Relaxed structures: Fd-3m Si(100) on Cmcm MgTi2O5(001)

5 cells of Si(100) on 4 of MgTi2O5(001), with [011] along [100]; the film is strained by +1.1% and −2.8% in the plane and +0.8% along its normal. The learned potential PET-MAD placed the film on the substrate, for up to three pairs of terminations. DFT then relaxed up to 6 Å on each side of the interface, with the rest of the substrate held and the rest of the film rigid, and the same atoms of each slab alone.

The interface (H10Mg16O80Si85Ti32), relaxed in r2SCAN+rVV10:
223
Lattice="3.7316 0 0 0 19.4103 0 0 0 57.6" pbc="T T F"
O 1.867 2.626 7.184
O 0.001 7.479 7.184
O 1.867 12.331 7.184
O 0.001 17.184 7.184
Mg 3.731 2.023 7.309
Mg 1.865 6.875 7.309
Mg 3.731 11.728 7.309
Mg 1.865 16.58 7.309
O 3.73 0.435 8.4
O 1.864 5.288 8.4
O 3.73 10.14 8.4
O 1.864 14.993 8.4
Ti 1.865 3.538 8.878
Ti 3.731 8.39 8.878
Ti 1.865 13.243 8.878
Ti 3.731 18.095 8.878
O 3.73 3.073 9.035
O 1.864 7.925 9.035
O 3.73 12.778 9.035
O 1.864 17.631 9.035
O 1.865 1.778 10.211
O 3.731 6.631 10.211
O 1.865 11.483 10.211
O 3.731 16.336 10.211
Ti 0.002 1.262 10.278
Ti 1.868 6.115 10.278
Ti 0.002 10.968 10.278
Ti 1.868 15.82 10.278
O 1.866 4.399 10.722
O 0.001 9.252 10.722
O 1.866 14.105 10.722
O 0.001 18.957 10.722
O 0 2.116 12.083
Mg 1.866 2.945 12.083
O 1.866 6.968 12.083
Mg 0 7.798 12.083
O 0 11.821 12.083
Mg 1.866 12.65 12.083
O 1.866 16.674 12.083
Mg 0 17.503 12.083
O 1.866 4.396 13.442
O 0 9.249 13.442
O 1.866 14.102 13.442
O 0 18.954 13.442
Ti 0 1.293 13.908
Ti 1.866 6.145 13.908
Ti 0 10.998 13.908
Ti 1.866 15.85 13.908
O 1.866 1.808 13.952
O 0 6.661 13.952
O 1.866 11.513 13.952
O 0 16.366 13.952
O 0 3.044 15.197
Ti 1.866 3.56 15.241
O 1.866 7.897 15.197
Ti 0 8.412 15.241
O 0 12.749 15.197
Ti 1.866 13.265 15.241
O 1.866 17.602 15.197
Ti 0 18.117 15.241
O 0 0.456 15.707
O 1.866 5.309 15.707
O 0 10.161 15.707
O 1.866 15.014 15.707
Mg 0 1.907 17.067
O 1.866 2.737 17.067
Mg 1.866 6.76 17.067
O 0 7.589 17.067
Mg 0 11.613 17.067
O 1.866 12.442 17.067
Mg 1.866 16.465 17.067
O 0 17.294 17.067
O 0 0.456 18.427
O 1.866 5.309 18.427
O 0 10.161 18.427
O 1.866 15.014 18.427
O 0 3.044 18.937
Ti 1.866 3.56 18.893
O 1.866 7.897 18.937
Ti 0 8.412 18.893
O 0 12.749 18.937
Ti 1.866 13.265 18.893
O 1.866 17.602 18.937
Ti 0 18.117 18.893
Ti 0 1.293 20.226
O 1.866 1.808 20.182
Ti 1.866 6.145 20.226
O 0 6.661 20.182
Ti 0 10.998 20.226
O 1.866 11.513 20.182
Ti 1.866 15.85 20.226
O 0 16.366 20.182
O 1.866 4.396 20.692
O 0 9.249 20.692
O 1.866 14.102 20.692
O 0 18.954 20.692
Mg 1.81 2.931 22.025
O 0.012 11.812 22.014
Mg 1.874 12.629 22.017
O 1.838 16.713 22.039
Mg 3.703 17.523 22.044
O 3.672 2.079 22.094
O 1.925 6.898 22.137
Mg 0.038 7.796 22.086
O 1.846 14.171 23.324
O 1.737 4.378 23.43
O 3.559 9.238 23.438
O 3.644 18.895 23.497
Ti 1.808 15.867 23.819
Ti 3.617 1.237 23.872
O 1.757 1.696 23.92
Ti 3.72 11.015 23.912
O 1.87 11.537 23.864
O 3.677 16.323 23.89
Ti 1.947 6.092 23.98
O 0.138 6.69 24.096
O 3.731 12.853 24.921
Ti 1.803 13.197 25.048
O 3.618 2.877 25.119
Ti 1.718 3.379 25.074
O 1.766 17.561 25.124
Ti 0.222 8.537 25.224
Ti 3.675 17.895 25.224
O 2.006 7.986 25.592
O 0.243 10.273 25.626
O 2.24 5.172 25.744
O 1.931 15.034 25.716
O 3.45 0.301 25.853
Si 2.773 15.92 26.954
Si 1.825 4.596 27.304
Si 2.569 8.24 27.287
Si 2.233 12.262 27.42
Si 3.006 0.514 27.455
Si 2.578 2.608 28.419
Si 2.312 17.886 28.426
Si 2.268 10.24 28.533
Si 2.616 14.201 28.624
Si 2.197 6.421 28.682
Si 0.679 2.527 29.882
Si 0.425 10.264 29.947
Si 0.467 17.998 29.884
Si 0.713 14.214 30.017
Si 0.363 6.4 30.067
Si 0.534 0.561 31.248
Si 0.534 4.418 31.316
Si 0.504 8.365 31.334
Si 0.537 12.225 31.291
Si 0.539 16.135 31.334
Si 2.395 0.579 32.707
Si 2.395 4.461 32.707
Si 2.395 8.343 32.707
Si 2.395 12.225 32.707
Si 2.395 16.107 32.707
Si 2.395 2.52 34.047
Si 2.395 6.402 34.047
Si 2.395 10.284 34.047
Si 2.395 14.166 34.047
Si 2.395 18.048 34.047
Si 0.529 2.52 35.444
Si 0.529 6.402 35.444
Si 0.529 10.284 35.444
Si 0.529 14.166 35.444
Si 0.529 18.048 35.444
Si 0.529 0.579 36.783
Si 0.529 4.461 36.783
Si 0.529 8.343 36.783
Si 0.529 12.225 36.783
Si 0.529 16.107 36.783
Si 2.395 0.579 38.181
Si 2.395 4.461 38.181
Si 2.395 8.343 38.181
Si 2.395 12.225 38.181
Si 2.395 16.107 38.181
Si 2.395 2.52 39.52
Si 2.395 6.402 39.52
Si 2.395 10.284 39.52
Si 2.395 14.166 39.52
Si 2.395 18.048 39.52
Si 0.529 2.52 40.917
Si 0.529 6.402 40.917
Si 0.529 10.284 40.917
Si 0.529 14.166 40.917
Si 0.529 18.048 40.917
Si 0.529 0.579 42.257
Si 0.529 4.461 42.257
Si 0.529 8.343 42.257
Si 0.529 12.225 42.257
Si 0.529 16.107 42.257
Si 2.395 0.579 43.654
Si 2.395 4.461 43.654
Si 2.395 8.343 43.654
Si 2.395 12.225 43.654
Si 2.395 16.107 43.654
Si 2.397 2.521 44.989
Si 2.397 6.403 44.989
Si 2.397 10.285 44.989
Si 2.397 14.167 44.989
Si 2.397 18.049 44.989
Si 0.532 2.495 46.385
Si 0.532 6.377 46.385
Si 0.532 10.259 46.385
Si 0.532 14.141 46.385
Si 0.532 18.023 46.385
Si 0.53 0.552 47.72
Si 0.53 4.434 47.72
Si 0.53 8.316 47.72
Si 0.53 12.198 47.72
Si 0.53 16.08 47.72
Si 2.397 0.882 49.051
Si 2.397 4.764 49.051
Si 2.397 8.646 49.051
Si 2.397 12.528 49.051
Si 2.397 16.41 49.051
H 2.393 2.342 49.309
H 2.393 6.224 49.309
H 2.393 10.107 49.309
H 2.393 13.989 49.309
H 2.393 17.871 49.309
H 2.401 0.275 50.405
H 2.401 4.157 50.405
H 2.401 8.039 50.405
H 2.401 11.921 50.405
H 2.401 15.803 50.405

The strained slab of Fd-3m Si(100) alone (H10Si85), relaxed in r2SCAN+rVV10:
95
Lattice="3.7316 0 0 0 19.4103 0 0 0 38.4" pbc="T T F"
Si 1.839 0.543 7.76
Si 1.84 4.426 7.76
Si 1.84 8.308 7.759
Si 1.84 12.19 7.759
Si 1.84 16.072 7.759
Si 2.442 2.485 8.952
Si 2.442 6.367 8.951
Si 2.442 10.249 8.951
Si 2.442 14.131 8.951
Si 2.442 18.012 8.951
Si 0.561 2.485 10.373
Si 0.561 6.368 10.372
Si 0.561 10.25 10.372
Si 0.56 14.131 10.371
Si 0.56 18.012 10.372
Si 0.537 0.543 11.714
Si 0.537 4.426 11.714
Si 0.537 8.309 11.714
Si 0.537 12.19 11.714
Si 0.537 16.072 11.714
Si 2.403 0.543 13.121
Si 2.403 4.426 13.121
Si 2.403 8.308 13.121
Si 2.403 12.19 13.121
Si 2.403 16.072 13.121
Si 2.403 2.485 14.461
Si 2.403 6.367 14.461
Si 2.403 10.249 14.461
Si 2.403 14.131 14.461
Si 2.403 18.013 14.461
Si 0.538 2.485 15.858
Si 0.538 6.367 15.858
Si 0.538 10.249 15.858
Si 0.538 14.131 15.858
Si 0.538 18.013 15.858
Si 0.538 0.543 17.198
Si 0.538 4.426 17.198
Si 0.538 8.308 17.198
Si 0.538 12.19 17.198
Si 0.538 16.072 17.198
Si 2.403 0.543 18.595
Si 2.403 4.426 18.595
Si 2.403 8.308 18.595
Si 2.403 12.19 18.595
Si 2.403 16.072 18.595
Si 2.403 2.485 19.935
Si 2.403 6.367 19.935
Si 2.403 10.249 19.935
Si 2.403 14.131 19.935
Si 2.403 18.013 19.935
Si 0.538 2.485 21.332
Si 0.538 6.367 21.332
Si 0.538 10.249 21.332
Si 0.538 14.131 21.332
Si 0.538 18.013 21.332
Si 0.538 0.543 22.672
Si 0.538 4.426 22.672
Si 0.538 8.308 22.672
Si 0.538 12.19 22.672
Si 0.538 16.072 22.672
Si 2.403 0.543 24.069
Si 2.403 4.426 24.069
Si 2.403 8.308 24.069
Si 2.403 12.19 24.069
Si 2.403 16.072 24.069
Si 2.406 2.486 25.404
Si 2.406 6.368 25.404
Si 2.406 10.25 25.404
Si 2.406 14.132 25.404
Si 2.406 18.014 25.404
Si 0.541 2.46 26.799
Si 0.541 6.342 26.799
Si 0.541 10.224 26.799
Si 0.541 14.106 26.799
Si 0.541 17.988 26.799
Si 0.539 0.516 28.135
Si 0.539 4.399 28.135
Si 0.539 8.281 28.135
Si 0.539 12.163 28.135
Si 0.539 16.045 28.135
Si 2.405 0.847 29.466
Si 2.405 4.729 29.466
Si 2.405 8.611 29.466
Si 2.405 12.493 29.466
Si 2.405 16.375 29.466
H 2.401 2.307 29.724
H 2.401 6.189 29.724
H 2.401 10.071 29.724
H 2.401 13.953 29.724
H 2.401 17.835 29.724
H 2.41 0.239 30.819
H 2.41 4.121 30.819
H 2.41 8.003 30.819
H 2.41 11.886 30.819
H 2.41 15.768 30.819

The interface (H10Mg16O80Si85Ti32), relaxed in r2SCAN+rVV10:
223
Lattice="3.7316 0 0 0 19.4103 0 0 0 57.6" pbc="T T F"
O 1.865 4.427 7.014
O 3.731 9.279 7.014
O 1.865 14.132 7.014
O 3.731 18.984 7.014
O 1.866 1.772 7.493
O 0 6.624 7.493
O 1.866 11.477 7.493
O 0 16.329 7.493
Ti 3.73 1.22 7.663
Ti 1.864 6.073 7.663
Ti 3.73 10.925 7.663
Ti 1.864 15.778 7.663
Ti 1.864 3.481 8.676
Ti 3.73 8.333 8.676
Ti 1.864 13.186 8.676
Ti 3.73 18.038 8.676
O 0 3.031 8.754
O 1.866 7.883 8.754
O 0 12.736 8.754
O 1.866 17.588 8.754
O 3.73 0.427 9.302
O 1.865 5.279 9.302
O 3.73 10.132 9.302
O 1.865 14.984 9.302
O 1.866 2.743 10.608
O 0 7.596 10.608
O 1.866 12.448 10.608
O 0 17.301 10.608
Mg 3.731 1.929 10.66
Mg 1.865 6.782 10.66
Mg 3.731 11.634 10.66
Mg 1.865 16.487 10.66
O 0 0.456 11.984
O 1.866 5.309 11.984
O 0 10.161 11.984
O 1.866 15.014 11.984
Ti 1.866 3.56 12.45
Ti 0 8.412 12.45
Ti 1.866 13.265 12.45
Ti 0 18.117 12.45
O 0 3.044 12.494
O 1.866 7.897 12.494
O 0 12.749 12.494
O 1.866 17.602 12.494
O 1.866 1.808 13.739
O 0 6.661 13.739
O 1.866 11.513 13.739
O 0 16.366 13.739
Ti 0 1.293 13.783
Ti 1.866 6.145 13.783
Ti 0 10.998 13.783
Ti 1.866 15.85 13.783
O 1.866 4.396 14.249
O 0 9.249 14.249
O 1.866 14.102 14.249
O 0 18.954 14.249
O 0 2.116 15.608
Mg 1.866 2.945 15.608
O 1.866 6.968 15.608
Mg 0 7.798 15.608
O 0 11.821 15.608
Mg 1.866 12.65 15.608
O 1.866 16.674 15.608
Mg 0 17.503 15.608
O 1.866 4.396 16.968
O 0 9.249 16.968
O 1.866 14.102 16.968
O 0 18.954 16.968
Ti 0 1.293 17.434
Ti 1.866 6.145 17.434
Ti 0 10.998 17.434
Ti 1.866 15.85 17.434
O 1.866 1.808 17.478
O 0 6.661 17.478
O 1.866 11.513 17.478
O 0 16.366 17.478
O 0 3.044 18.723
O 1.866 7.897 18.723
O 0 12.749 18.723
O 1.866 17.602 18.723
Ti 1.866 3.56 18.767
Ti 0 8.412 18.767
Ti 1.866 13.265 18.767
Ti 0 18.117 18.767
O 0 0.456 19.233
O 1.866 5.309 19.233
O 0 10.161 19.233
O 1.866 15.014 19.233
Mg 3.704 1.923 20.595
O 1.836 2.765 20.647
Mg 1.875 6.751 20.613
O 0.009 7.563 20.597
Mg 0.002 11.588 20.572
O 1.867 12.424 20.564
Mg 1.868 16.504 20.552
O 0.002 17.329 20.627
O 3.731 10.088 21.873
O 1.894 15.037 21.91
O 3.668 0.486 22.01
O 1.859 5.322 22.048
Ti 0.016 8.424 22.433
O 0.004 12.78 22.362
Ti 1.87 13.171 22.369
O 3.672 3.06 22.539
Ti 1.814 3.58 22.473
O 1.885 7.851 22.525
O 1.868 17.615 22.498
Ti 3.729 18.127 22.452
O 1.871 11.513 23.486
Ti 1.893 15.766 23.568
Ti 3.63 1.301 23.741
Ti 0.007 11.025 23.736
Ti 1.882 6.181 23.828
O 0.026 16.35 23.846
O 1.761 1.839 23.869
O 0.024 6.68 23.915
O 0.046 9.255 24.209
O 1.859 14.107 24.173
O 1.828 4.43 24.329
O 3.704 19.005 24.296
O 0.001 11.891 25.283
Mg 1.851 12.568 25.448
Mg 0.075 17.51 25.496
Mg 1.673 2.986 25.569
Mg 0.062 8.069 25.752
O 3.539 2.22 25.872
O 1.923 6.815 25.856
O 1.941 17.205 25.992
Si 1.931 6.21 27.446
Si 2.172 9.809 27.352
Si 3.4 2.059 27.574
Si 2.369 13.717 27.619
Si 1.974 17.439 27.668
Si 2.282 4.049 28.485
Si 2.281 0.162 28.619
Si 2.263 11.707 28.821
Si 2.191 8.046 28.878
Si 2.209 15.533 28.973
Si 0.411 4.046 30.037
Si 0.399 0.136 30.131
Si 0.396 11.71 30.209
Si 0.332 7.881 30.267
Si 0.347 15.653 30.338
Si 0.377 2.098 31.477
Si 0.384 5.917 31.529
Si 0.377 9.818 31.582
Si 0.375 13.655 31.564
Si 0.388 17.638 31.559
Si 2.246 2.062 32.945
Si 2.246 5.944 32.945
Si 2.246 9.826 32.945
Si 2.246 13.708 32.945
Si 2.246 17.59 32.945
Si 2.246 0.121 34.285
Si 2.246 4.003 34.285
Si 2.246 7.885 34.285
Si 2.246 11.767 34.285
Si 2.246 15.649 34.285
Si 0.38 0.121 35.682
Si 0.38 4.003 35.682
Si 0.38 7.885 35.682
Si 0.38 11.767 35.682
Si 0.38 15.649 35.682
Si 0.38 2.062 37.022
Si 0.38 5.944 37.022
Si 0.38 9.826 37.022
Si 0.38 13.708 37.022
Si 0.38 17.59 37.022
Si 2.246 2.062 38.419
Si 2.246 5.944 38.419
Si 2.246 9.826 38.419
Si 2.246 13.708 38.419
Si 2.246 17.59 38.419
Si 2.246 0.121 39.758
Si 2.246 4.003 39.758
Si 2.246 7.885 39.758
Si 2.246 11.767 39.758
Si 2.246 15.649 39.758
Si 0.38 0.121 41.155
Si 0.38 4.003 41.155
Si 0.38 7.885 41.155
Si 0.38 11.767 41.155
Si 0.38 15.649 41.155
Si 0.38 2.062 42.495
Si 0.38 5.944 42.495
Si 0.38 9.826 42.495
Si 0.38 13.708 42.495
Si 0.38 17.59 42.495
Si 2.246 2.062 43.892
Si 2.246 5.944 43.892
Si 2.246 9.826 43.892
Si 2.246 13.708 43.892
Si 2.246 17.59 43.892
Si 2.249 0.122 45.227
Si 2.249 4.005 45.227
Si 2.249 7.887 45.227
Si 2.249 11.769 45.227
Si 2.249 15.651 45.227
Si 0.384 0.096 46.623
Si 0.384 3.978 46.623
Si 0.384 7.861 46.623
Si 0.384 11.742 46.623
Si 0.384 15.625 46.623
Si 0.382 2.035 47.958
Si 0.382 5.917 47.958
Si 0.382 9.799 47.958
Si 0.382 13.681 47.958
Si 0.382 17.564 47.958
Si 2.248 2.365 49.289
Si 2.248 6.248 49.289
Si 2.248 10.13 49.289
Si 2.248 14.012 49.289
Si 2.248 17.894 49.289
H 2.244 3.826 49.547
H 2.244 7.708 49.547
H 2.244 11.59 49.547
H 2.244 15.472 49.547
H 2.244 19.354 49.547
H 2.253 1.758 50.643
H 2.253 5.64 50.643
H 2.253 9.522 50.643
H 2.253 13.404 50.643
H 2.253 17.286 50.643
